Relaxed surfaces of MgZn7O8 (Cm)

Miller indices refer to the conventional cell with roughly a = 10.6 Å, b = 6.6 Å, c = 7.8 Å, beta = 132.8°. A slab's termination, or an adsorbate's site, needn't be the most stable one. Unless it was free, the lattice is the bulk crystal's, which may come from another functional.

A (001) slab (2 Mg, 16 O and 14 Zn atoms), relaxed in r2SCAN with the first 16 atoms held:
32
Lattice="6.1254 0 0 -2.7002 5.4981 0 0 0 23.6748" pbc="T T F"
Zn 3.905 1.383 9.96
O 2.225 2.43 9.964
Zn -0.499 4.127 9.973
O -2.18 5.174 9.958
Zn 0.849 1.368 10.905
O -0.831 2.422 10.901
Zn 2.572 4.133 10.905
O 0.884 5.177 10.901
O 1.373 1.058 12.776
Zn -1.357 2.767 12.77
O 3.081 3.799 12.776
Zn 0.343 5.497 12.77
Zn 6.112 0.008 13.696
O 4.427 1.058 13.703
Mg 1.711 2.75 13.707
O 0.04 3.791 13.707
O 1.369 1.044 7.202
O 3.092 3.809 7.202
Zn 2.921 0.098 7.45
Zn 4.625 2.833 7.45
Zn 1.727 2.74 7.987
Mg -2.698 5.497 8.034
O 4.471 1.031 8.073
O 0.043 3.789 8.071
O 2.23 2.426 15.596
O -2.172 5.169 15.608
Zn 3.916 1.377 15.668
Zn -0.49 4.121 15.65
Zn 0.699 1.469 16.242
Zn 2.414 4.223 16.242
O -0.849 2.438 16.495
O 0.863 5.186 16.495

A (010) slab (4 Mg, 32 O and 28 Zn atoms), relaxed in r2SCAN:
64
Lattice="7.6488 0 0 0.5806 7.6263 0 0 0 27.2942" pbc="T T F"
O 7.374 4.185 7.037
O 7.449 7.016 7.054
Zn 1.027 5.5 7.233
Zn 6.183 5.691 7.346
Zn 7.353 3.039 8.556
Mg 7.596 0.141 8.665
O 1.016 1.694 8.846
O 5.542 2.31 8.828
O 4.933 5.545 8.763
O 1.933 6.195 8.758
Zn 4.382 3.705 9.085
Zn 3.617 6.903 9.136
O 7.508 4.254 10.321
Zn 5.281 1.263 10.415
Zn 2.048 1.948 10.384
O 3.034 3.675 10.442
Zn 1.623 5.061 10.377
Zn 6.225 5.719 10.421
O 7.164 7.415 10.357
O 3.45 0.5 10.492
Zn 7.271 3.168 11.946
Zn 0.032 0.01 11.975
O 5.064 5.545 11.995
O 1.96 6.169 11.994
O 0.983 1.735 12.064
O 5.461 2.386 12.05
Mg 4.119 3.826 12.084
Zn 3.74 7.016 12.117
O 7.535 4.284 13.577
Zn 1.684 5.094 13.642
Zn 6.19 5.741 13.61
O 7.146 7.459 13.602
O 3.421 0.47 13.717
Zn 5.218 1.281 13.653
Zn 2.075 1.928 13.684
O 3.031 3.646 13.692
Mg 0.004 0.012 15.21
Zn 7.274 3.203 15.177
O 5.098 5.549 15.23
O 1.927 6.199 15.244
O 0.95 1.732 15.299
O 5.494 2.356 15.301
Zn 4.146 3.823 15.319
Zn 3.737 6.981 15.349
O 7.564 4.314 16.803
Zn 5.157 1.248 16.917
Zn 2.11 1.906 16.873
O 3.049 3.601 16.937
Zn 1.747 5.077 16.88
Zn 6.162 5.762 16.91
O 7.149 7.489 16.852
O 3.393 0.441 16.973
Zn 7.151 3.09 18.158
Zn 0.848 7.518 18.209
O 5.131 5.508 18.448
O 0.818 1.732 18.531
O 5.467 2.382 18.536
O 2.008 6.123 18.466
Mg 4.062 3.955 18.63
Zn 3.819 6.852 18.739
Zn 2.068 1.877 19.948
Zn 4.562 1.687 20.061
O 3.335 3.203 20.24
O 3.259 0.371 20.257

A (001) slab (2 Mg, 16 O and 14 Zn atoms), relaxed in r2SCAN with the first 16 atoms held:
32
Lattice="6.1254 0 0 -2.7002 5.4981 0 0 0 23.6787" pbc="T T F"
Zn 3.056 0.018 9.972
O 1.369 1.05 9.977
Zn 4.756 2.748 9.972
O 3.086 3.807 9.977
Mg 6.124 0.001 10.908
O 4.453 1.042 10.909
Zn 1.699 2.757 10.898
O 0.014 3.807 10.905
Zn 3.905 1.383 12.772
O 2.225 2.43 12.775
Zn -0.499 4.127 12.784
O -2.18 5.174 12.77
Zn 0.849 1.368 13.716
O -0.831 2.422 13.713
Zn 2.572 4.133 13.716
O 0.884 5.177 13.713
O 2.232 2.426 7.178
O -2.186 5.178 7.193
Zn 3.779 1.462 7.448
Zn -0.639 4.214 7.461
Zn 0.877 1.369 8.018
Zn 2.583 4.107 8.018
O -0.807 2.41 8.077
O 0.906 5.16 8.077
O 1.346 0.993 15.615
O 3.127 3.852 15.615
Zn -1.29 2.83 15.657
Zn 0.316 5.409 15.657
Zn 5.823 0.189 16.164
Mg 1.767 2.715 16.355
O 4.27 1.156 16.48
O 0.175 3.707 16.483
